Relaxed structures from a DFT study of interstitial H in amorphous In-Zn oxide (In:Zn = 2:1)

They can include metastable forms and reference structures, such as a clean host or a free molecule. Learned potentials proposed many of the starting structures, and made any amorphous part.

A periodic cell (HIn48O96Zn24, charge -1), relaxed in r2SCAN:
169
Lattice="13.0123 0 0 0 13.0123 0 0 0 13.0123" pbc="T T T"
O 3.739 1.397 0.62
O 10.804 6.484 0.643
In 2.921 12.355 0.669
In 9.241 2.776 0.903
O 2.754 7.908 0.925
In 4.226 9.364 0.852
O 7.774 11.095 0.936
Zn 5.793 4.872 0.98
O 0.928 5.55 1.062
O 7.248 6.214 1.076
Zn 7.334 0.107 1.195
Zn 9.714 10.978 1.19
Zn 1.248 9.27 1.408
O 0.238 12.09 1.399
In 12.189 0.982 1.566
O 0.971 2.254 1.613
In 7.484 8.928 1.613
O 11.221 2.879 1.677
O 4.005 5.493 1.668
O 2.764 10.545 1.83
In 12.985 4.076 2.221
O 10.46 12.632 2.165
O 8.21 1.391 2.334
O 10.854 9.765 2.264
O 5.69 12.67 2.32
O 5.662 3.195 2.397
In 11.217 7.493 2.368
O 8.716 4.013 2.548
O 0.397 7.903 2.55
In 4.584 1.35 2.605
In 2.281 6.693 2.622
O 5.474 9.15 2.558
O 2.786 0.132 2.739
O 8.945 7.835 2.814
In 8.093 5.941 3.029
In 12.073 11.421 2.985
Zn 5.949 11.05 3.224
O 11.525 5.367 3.327
Zn 7.328 2.763 3.364
Zn 10.482 3.712 3.449
Zn 9.407 0.532 3.624
In 4.503 4.483 3.613
O 7.723 10.233 3.628
O 12.617 0.544 3.74
In 1.551 1.497 3.846
O 6.222 5.782 3.874
In 2.694 11.405 3.857
O 0.802 10.519 3.953
O 0.413 3.261 4.089
O 2.598 5.277 4.088
In 9.732 9.481 4.098
O 3.647 2.403 4.214
O 2.73 7.95 4.347
Zn 4.581 8.686 4.261
O 11.269 8.032 4.453
O 10.165 2.208 4.628
In 0.517 8.361 4.602
O 4.461 10.667 4.67
O 11.19 11.018 4.851
O 8.916 5.614 5.018
O 7.059 2.62 5.24
Zn 0.995 4.625 5.212
O 8.552 12.607 5.157
Zn 11.878 1.544 5.366
Zn 7.483 10.851 5.445
O 1.814 12.887 5.395
In 11.056 6.194 5.492
O 0.202 6.481 5.641
O 5.163 7.566 5.818
In 0.103 11.502 5.787
O 5.439 0.2 5.923
O 4.808 4.614 5.853
In 6.668 5.881 5.915
In 3.375 6.326 5.914
In 4.848 2.385 6.019
In 9.022 3.645 6.019
O 9.064 9.818 6.048
O 11 4.34 6.44
O 0.536 9.414 6.362
In 7.413 0.812 6.527
Zn 4.83 11.517 6.496
In 10.009 11.779 6.537
O 0.218 2.219 6.65
O 2.029 4.93 6.783
O 11.767 12.928 6.772
O 6.573 10.497 7.119
O 7.625 4.705 7.35
In 1.524 0.696 7.415
O 8.832 2.158 7.416
O 10.851 7.436 7.425
O 3.224 1.959 7.523
Zn 0.94 6.562 7.508
O 7.455 7.445 7.459
Zn 12.076 8.978 7.541
O 2.723 7.523 7.606
In 5.575 8.674 7.563
In 9.18 8.637 7.693
O 1.032 11.56 7.727
O 5.951 2.004 7.79
O 4.024 10.243 7.758
In 12.247 3.562 7.888
In 2.004 9.583 7.927
O 8.548 12.537 7.935
O 10.981 10.476 8.001
Zn 2.512 3.682 8.116
Zn 7.255 3.152 8.55
O 12.95 5.385 8.686
O 0.352 8.218 8.815
In 12.175 11.985 8.834
In 4.565 1.049 9.02
Zn 9.554 1.358 8.965
H 1.132 3.21 9.045
In 7.758 6.019 9.069
In 7.452 11.164 9.077
O 5.268 7.46 9.188
O 0.458 0.695 9.297
O 3.135 12.544 9.3
O 11.073 2.887 9.525
O 3.111 4.988 9.466
O 9.752 5.588 9.48
In 11.496 6.708 9.47
O 8.662 9.442 9.493
O 5.867 12.52 9.632
In 3.246 7.12 9.707
O 10.749 0.167 9.927
O 6.559 4.49 9.908
O 2.666 9.28 10.021
In 4.16 10.873 9.991
O 8.019 2.072 10.099
O 5.996 9.952 10.368
Zn 1.639 12.588 10.428
In 1.084 4.701 10.529
O 0.213 11.11 10.49
In 12.259 1.627 10.713
O 4.35 2.228 10.674
In 4.639 4.332 10.829
Zn 10.425 4.285 10.757
O 11.433 8.325 10.776
In 0.583 8.855 10.845
Zn 7.13 0.584 10.856
O 7.829 6.942 10.972
O 8.147 11.759 11.046
In 6.047 7.913 11.131
O 12.077 5.354 11.164
O 1.593 6.79 11.173
In 9.722 9.364 11.294
Zn 7.573 3.536 11.366
O 0.453 2.981 11.621
O 4.492 6.493 11.562
In 9.829 12.821 11.793
O 2.796 4.161 12.071
In 6.422 11.092 12.238
O 1.635 0.14 12.251
O 9.16 4.267 12.29
Zn 5.175 1.815 12.406
O 4.163 11.047 12.406
O 10.611 10.965 12.393
O 6.213 0.192 12.534
O 11.757 0.558 12.478
O 5.96 3.637 12.5
In 12.718 11.531 12.499
O 8.717 1.241 12.69
In 2.023 2.304 12.781
In 8.867 6.429 12.75
O 0.457 9.587 12.762
Zn 12.45 5.996 12.873
In 2.865 6.074 12.869
O 6.06 9.009 12.94
O 8.872 8.567 12.996

A periodic cell (HIn48O96Zn24, charge -1), relaxed in HSE06:
169
Lattice="13.0123 0 0 0 13.0123 0 0 0 13.0123" pbc="T T T"
O 3.74 1.403 0.619
O 10.793 6.518 0.649
In 2.969 12.357 0.65
In 9.24 2.773 0.904
O 2.768 7.902 0.932
In 4.232 9.363 0.863
O 7.763 11.078 0.94
Zn 5.787 4.873 0.985
O 0.92 5.546 1.079
O 7.252 6.211 1.091
Zn 7.331 0.118 1.185
Zn 9.714 10.992 1.191
Zn 1.252 9.261 1.388
O 0.178 12.074 1.399
In 12.17 0.972 1.55
O 0.944 2.248 1.589
In 7.482 8.925 1.599
O 11.214 2.872 1.669
O 3.997 5.495 1.676
O 2.761 10.555 1.813
In 12.978 4.062 2.217
O 10.448 12.636 2.175
O 8.202 1.405 2.331
O 10.834 9.768 2.282
O 5.686 12.687 2.324
O 5.646 3.194 2.409
In 11.214 7.498 2.379
O 8.706 4.026 2.528
In 4.576 1.354 2.6
In 2.28 6.691 2.621
O 0.397 7.909 2.556
O 5.48 9.155 2.555
O 2.78 0.134 2.722
O 8.92 7.841 2.813
In 8.088 5.945 3.041
In 12.049 11.431 3.001
Zn 5.957 11.056 3.215
O 11.539 5.359 3.32
Zn 7.324 2.777 3.366
Zn 10.461 3.729 3.433
Zn 9.393 0.548 3.627
In 4.502 4.476 3.624
O 12.601 0.562 3.716
O 7.72 10.24 3.654
In 1.537 1.482 3.819
In 2.673 11.41 3.83
O 6.236 5.749 3.897
O 0.794 10.531 3.958
O 0.465 3.265 4.063
O 2.623 5.296 4.092
In 9.721 9.476 4.102
O 3.661 2.384 4.218
O 2.721 7.947 4.339
Zn 4.566 8.697 4.262
O 11.253 8.018 4.447
O 10.16 2.237 4.635
In 0.517 8.364 4.6
O 4.43 10.678 4.65
O 11.195 11.008 4.861
O 8.938 5.589 5.007
O 7.059 2.608 5.246
Zn 1.009 4.637 5.197
O 8.575 12.614 5.173
Zn 11.871 1.539 5.357
O 1.784 12.904 5.375
In 11.056 6.189 5.49
Zn 7.514 10.857 5.474
O 0.193 6.487 5.634
O 5.157 7.55 5.822
In 0.108 11.488 5.794
O 5.465 0.182 5.939
O 4.799 4.6 5.858
In 6.646 5.844 5.93
In 3.373 6.325 5.916
In 4.854 2.355 6.012
In 9.03 3.64 6.033
O 9.089 9.804 6.061
O 0.54 9.409 6.359
In 7.421 0.806 6.536
O 10.989 4.364 6.474
Zn 4.84 11.491 6.48
In 10.027 11.777 6.546
O 0.184 2.246 6.655
O 2.031 4.938 6.778
O 11.787 12.925 6.753
O 6.576 10.455 7.129
In 1.482 0.724 7.379
O 8.821 2.153 7.42
O 7.633 4.703 7.351
O 10.841 7.448 7.441
O 3.208 1.934 7.527
Zn 0.937 6.563 7.5
O 7.44 7.42 7.489
Zn 12.07 8.986 7.545
O 2.72 7.516 7.608
In 5.565 8.654 7.559
In 9.153 8.613 7.69
O 1.054 11.57 7.715
O 5.929 1.997 7.785
O 4.021 10.224 7.75
In 12.248 3.59 7.902
In 2.005 9.578 7.925
O 8.542 12.507 7.912
O 11.016 10.51 7.997
Zn 2.52 3.684 8.105
Zn 7.226 3.143 8.55
O 12.949 5.406 8.699
O 0.361 8.246 8.816
In 12.197 11.996 8.83
In 4.558 1.029 9.016
Zn 9.57 1.417 8.987
H 1.1 3.224 9.029
In 7.772 5.999 9.083
In 7.467 11.155 9.076
O 5.234 7.506 9.21
O 0.473 0.692 9.286
O 3.174 12.515 9.369
O 11.09 2.899 9.539
O 3.101 4.981 9.478
O 9.758 5.607 9.509
In 11.499 6.713 9.477
O 8.698 9.45 9.488
O 5.889 12.516 9.591
In 3.235 7.115 9.711
O 10.761 0.183 9.91
O 6.545 4.495 9.897
O 2.667 9.281 10.015
In 4.183 10.839 9.969
O 8.015 2.083 10.11
O 6.011 9.958 10.39
Zn 1.642 12.586 10.436
In 1.09 4.707 10.537
O 0.205 11.124 10.497
O 4.388 2.233 10.648
In 12.277 1.622 10.699
Zn 7.128 0.567 10.824
In 4.632 4.329 10.831
Zn 10.443 4.302 10.779
O 11.443 8.326 10.77
In 0.59 8.868 10.833
O 7.799 6.915 10.982
O 8.151 11.765 11.041
In 6.039 7.908 11.14
O 12.098 5.359 11.178
O 1.606 6.79 11.176
In 9.74 9.358 11.295
Zn 7.563 3.551 11.365
O 0.485 2.963 11.582
O 4.488 6.483 11.56
In 9.84 12.825 11.764
O 2.797 4.155 12.085
In 6.432 11.092 12.241
O 1.656 0.132 12.27
O 9.154 4.272 12.298
Zn 5.171 1.817 12.397
O 4.197 11.04 12.438
O 10.601 10.971 12.385
O 6.224 0.197 12.518
O 11.769 0.553 12.454
O 5.951 3.647 12.496
In 12.709 11.521 12.5
O 8.758 1.225 12.706
O 0.455 9.584 12.744
In 2.015 2.297 12.787
In 8.849 6.43 12.761
Zn 12.441 6.019 12.889
In 2.874 6.069 12.872
O 6.052 8.996 12.942
O 8.856 8.561 12.969

A periodic cell (HIn48O96Zn24, charge -1), relaxed in r2SCAN:
169
Lattice="13.0123 0 0 0 13.0123 0 0 0 13.0123" pbc="T T T"
O 8.847 8.554 0.008
O 3.691 1.402 0.612
O 10.803 6.52 0.622
In 2.861 12.386 0.681
In 4.213 9.414 0.842
In 9.225 2.777 0.904
O 2.744 7.964 0.942
Zn 5.781 4.926 0.954
O 7.739 11.092 0.954
O 0.932 5.655 1.06
Zn 7.331 0.126 1.178
O 0.833 2.362 1.219
O 7.178 6.301 1.172
Zn 9.686 10.976 1.188
Zn 1.228 9.323 1.408
O 0.259 12.054 1.397
In 12.229 0.982 1.515
In 7.448 8.891 1.613
O 11.171 2.839 1.736
O 4.002 5.54 1.665
O 2.756 10.591 1.846
In 12.953 4.081 2.078
O 10.47 12.634 2.158
O 10.83 9.766 2.266
O 5.642 12.675 2.293
O 8.174 1.402 2.358
O 5.631 3.176 2.354
In 11.192 7.484 2.375
O 5.449 9.157 2.549
In 4.537 1.352 2.59
O 8.689 4.031 2.587
In 2.243 6.744 2.624
O 0.375 7.959 2.56
O 2.711 0.213 2.789
O 8.915 7.81 2.842
In 12.064 11.43 2.985
In 8.014 5.932 3.118
Zn 5.959 11.069 3.197
O 11.531 5.366 3.295
Zn 7.292 2.783 3.362
Zn 10.482 3.708 3.453
In 4.443 4.455 3.53
Zn 9.391 0.524 3.601
O 7.69 10.212 3.635
O 12.649 0.564 3.734
O 0.574 3.33 3.913
In 2.685 11.442 3.863
O 6.163 5.585 4.042
O 0.795 10.554 3.996
In 1.552 1.506 4.076
O 2.664 5.352 4.106
In 9.703 9.479 4.087
O 3.687 2.451 4.257
Zn 4.564 8.733 4.258
O 2.699 8.011 4.353
O 11.243 8.041 4.458
O 10.146 2.185 4.628
In 0.471 8.394 4.612
O 4.455 10.696 4.661
O 11.177 11.008 4.848
Zn 0.977 4.685 5.125
O 8.875 5.631 5.068
O 8.541 12.575 5.134
O 7.021 2.629 5.248
Zn 11.804 1.433 5.369
Zn 7.46 10.821 5.449
In 11.014 6.21 5.473
O 1.862 12.87 5.473
O 0.166 6.496 5.623
O 5.168 7.592 5.806
In 0.08 11.498 5.819
O 5.459 0.185 5.889
In 3.341 6.43 5.887
In 4.922 2.326 6.008
In 9.014 3.626 6.001
O 9.039 9.768 6.049
In 6.604 5.833 6.073
O 11.012 4.323 6.317
O 4.712 4.628 6.299
O 0.481 9.394 6.399
In 7.426 0.764 6.53
O 0.316 2.165 6.508
Zn 4.819 11.527 6.49
In 9.976 11.732 6.53
O 1.972 4.982 6.729
O 11.71 12.923 6.751
O 6.558 10.491 7.125
O 8.813 2.117 7.375
O 7.709 4.677 7.414
In 1.594 0.692 7.493
O 3.254 2.049 7.542
Zn 0.907 6.525 7.506
O 7.433 7.402 7.541
O 10.802 7.359 7.48
O 2.696 7.562 7.603
In 5.561 8.691 7.57
Zn 12.041 8.915 7.591
In 12.268 3.49 7.708
Zn 3.243 4.011 7.734
In 9.156 8.62 7.72
O 0.993 11.544 7.74
O 5.968 1.957 7.821
O 4.006 10.277 7.753
In 1.991 9.612 7.9
O 8.517 12.481 7.913
O 10.969 10.445 7.991
Zn 7.262 3.125 8.563
O 0.011 5.196 8.674
O 0.281 8.049 8.826
In 12.107 11.999 8.834
Zn 9.602 1.448 8.95
In 4.537 1.114 9.079
In 7.85 5.966 9.14
In 7.422 11.169 9.103
O 0.354 0.691 9.238
O 5.217 7.497 9.185
O 3.064 12.623 9.23
O 11.095 2.848 9.253
O 3.122 4.992 9.406
In 11.538 6.583 9.497
O 8.65 9.443 9.519
O 9.799 5.472 9.691
In 3.228 7.174 9.697
O 5.802 12.536 9.655
O 10.686 0.163 9.925
O 6.524 4.49 9.9
O 2.605 9.341 9.978
In 4.121 10.944 9.975
O 8.028 2.095 10.124
O 5.953 9.977 10.349
Zn 1.547 12.609 10.378
In 1.177 4.77 10.493
O 0.161 11.075 10.46
In 12.153 1.716 10.71
O 4.259 2.259 10.752
O 11.423 8.24 10.797
In 0.544 8.861 10.813
Zn 7.138 0.603 10.879
O 0.885 2.777 10.918
Zn 10.525 4.132 10.908
In 4.621 4.372 10.854
O 7.814 6.957 10.993
In 6.039 7.946 11.104
O 8.103 11.789 11.053
O 12.206 5.307 11.197
O 1.628 6.854 11.15
In 9.727 9.306 11.31
Zn 7.554 3.571 11.369
O 4.491 6.521 11.559
H 10.988 2.82 11.838
In 9.826 12.816 11.799
O 2.773 4.256 12.074
O 1.635 0.097 12.202
In 6.393 11.111 12.241
O 11.799 0.469 12.447
O 9.005 4.329 12.413
O 10.575 10.933 12.388
O 4.13 11.07 12.392
O 6.175 0.211 12.53
Zn 5.177 1.843 12.456
In 2.077 2.281 12.538
O 5.923 3.673 12.505
In 12.698 11.502 12.485
O 8.681 1.172 12.761
Zn 12.465 6.143 12.845
In 8.818 6.427 12.807
O 0.428 9.558 12.751
In 2.864 6.147 12.88
O 6.037 9.027 12.923

A periodic cell (HIn48O96Zn24, charge -1), relaxed in HSE06:
169
Lattice="13.0123 0 0 0 13.0123 0 0 0 13.0123" pbc="T T T"
O 3.701 1.416 0.602
O 10.789 6.545 0.636
In 2.945 12.383 0.646
In 9.226 2.775 0.896
O 2.755 7.948 0.949
In 4.219 9.401 0.853
Zn 5.778 4.92 0.953
O 7.728 11.068 0.956
O 0.924 5.632 1.081
Zn 7.335 0.138 1.157
O 7.182 6.296 1.179
Zn 9.685 10.987 1.189
O 0.819 2.339 1.269
Zn 1.232 9.314 1.392
O 0.189 12.034 1.408
In 12.194 0.965 1.508
In 7.447 8.882 1.594
O 11.166 2.837 1.727
O 3.993 5.534 1.669
O 2.756 10.601 1.819
In 12.944 4.067 2.105
O 10.449 12.632 2.174
O 10.806 9.763 2.286
O 5.64 12.686 2.282
O 8.168 1.415 2.352
O 5.625 3.184 2.354
In 11.186 7.492 2.383
O 5.458 9.159 2.546
In 4.549 1.36 2.574
O 8.675 4.047 2.558
In 2.234 6.735 2.622
O 0.375 7.962 2.569
O 2.728 0.208 2.759
O 8.884 7.817 2.845
In 12.034 11.432 3.003
In 8.004 5.936 3.125
Zn 5.972 11.074 3.182
O 11.54 5.358 3.291
Zn 7.292 2.798 3.359
Zn 10.449 3.727 3.433
In 4.443 4.452 3.529
Zn 9.375 0.545 3.609
O 12.627 0.585 3.71
O 7.688 10.225 3.668
In 2.664 11.447 3.828
O 0.613 3.326 3.915
In 1.54 1.488 3.985
O 0.791 10.563 4.003
O 2.682 5.361 4.106
O 6.169 5.564 4.058
In 9.688 9.473 4.094
O 3.715 2.44 4.242
O 2.69 8 4.345
Zn 4.549 8.742 4.255
O 11.23 8.03 4.45
O 10.14 2.219 4.636
In 0.47 8.396 4.616
O 4.42 10.706 4.637
O 11.185 10.995 4.861
O 8.894 5.607 5.045
Zn 0.995 4.681 5.135
O 7.02 2.617 5.247
O 8.57 12.586 5.156
Zn 11.811 1.456 5.361
O 1.821 12.913 5.436
In 11.014 6.209 5.467
Zn 7.496 10.836 5.483
O 0.158 6.5 5.62
O 5.154 7.578 5.809
In 0.086 11.494 5.823
O 5.489 0.164 5.901
In 3.331 6.434 5.887
In 4.927 2.292 5.992
In 9.009 3.623 6.011
In 6.571 5.798 6.085
O 9.071 9.761 6.067
O 4.704 4.617 6.303
O 10.984 4.353 6.351
O 0.491 9.396 6.401
In 7.438 0.759 6.542
O 0.263 2.226 6.546
Zn 4.832 11.498 6.469
In 10.003 11.736 6.543
O 1.981 4.998 6.734
O 11.737 12.931 6.731
O 6.562 10.445 7.134
In 1.537 0.743 7.444
O 8.806 2.116 7.383
O 7.705 4.674 7.409
O 3.241 2.021 7.532
Zn 0.902 6.532 7.507
O 10.797 7.379 7.487
O 7.412 7.373 7.558
O 2.688 7.563 7.604
In 5.546 8.669 7.563
Zn 12.033 8.934 7.598
In 12.23 3.537 7.736
Zn 3.245 4 7.729
In 9.124 8.585 7.709
O 4.008 10.259 7.743
O 1.027 11.573 7.72
O 5.948 1.95 7.805
In 1.996 9.619 7.897
O 8.509 12.447 7.892
O 11.019 10.497 7.994
Zn 7.229 3.118 8.561
O 0.014 5.211 8.695
O 0.277 8.063 8.833
In 12.142 12.028 8.836
Zn 9.605 1.498 8.977
In 4.532 1.079 9.055
In 7.864 5.946 9.147
In 7.44 11.146 9.098
O 0.38 0.713 9.24
O 5.183 7.539 9.204
O 11.099 2.867 9.281
O 3.105 12.582 9.309
O 3.113 4.981 9.413
In 11.549 6.604 9.51
O 8.689 9.44 9.505
O 5.832 12.522 9.605
O 9.813 5.503 9.696
In 3.213 7.164 9.694
O 10.701 0.184 9.914
O 6.52 4.497 9.888
O 2.602 9.339 9.965
In 4.15 10.908 9.954
O 8.015 2.097 10.131
O 5.97 9.975 10.37
Zn 1.56 12.633 10.397
In 1.179 4.768 10.512
O 0.166 11.099 10.468
In 12.156 1.723 10.719
O 4.324 2.265 10.695
Zn 7.127 0.572 10.831
In 4.619 4.365 10.847
O 11.436 8.256 10.797
In 0.552 8.878 10.802
Zn 10.54 4.156 10.928
O 0.869 2.788 10.974
O 7.785 6.927 10.997
O 8.113 11.779 11.045
In 6.03 7.932 11.112
O 12.219 5.327 11.209
O 1.643 6.848 11.152
In 9.743 9.306 11.309
Zn 7.542 3.578 11.367
O 4.487 6.504 11.556
In 9.835 12.816 11.772
H 10.992 2.81 11.857
O 2.776 4.239 12.085
O 1.655 0.099 12.238
In 6.409 11.102 12.243
O 11.806 0.46 12.436
Zn 5.17 1.841 12.421
O 9.001 4.331 12.414
O 10.568 10.939 12.383
O 4.169 11.054 12.416
O 6.184 0.209 12.505
O 5.913 3.679 12.494
In 12.695 11.497 12.491
In 2.043 2.284 12.595
O 0.439 9.561 12.732
O 8.718 1.15 12.778
In 8.803 6.424 12.81
In 2.873 6.134 12.88
Zn 12.452 6.14 12.871
O 6.028 9.007 12.923
O 8.831 8.544 12.989
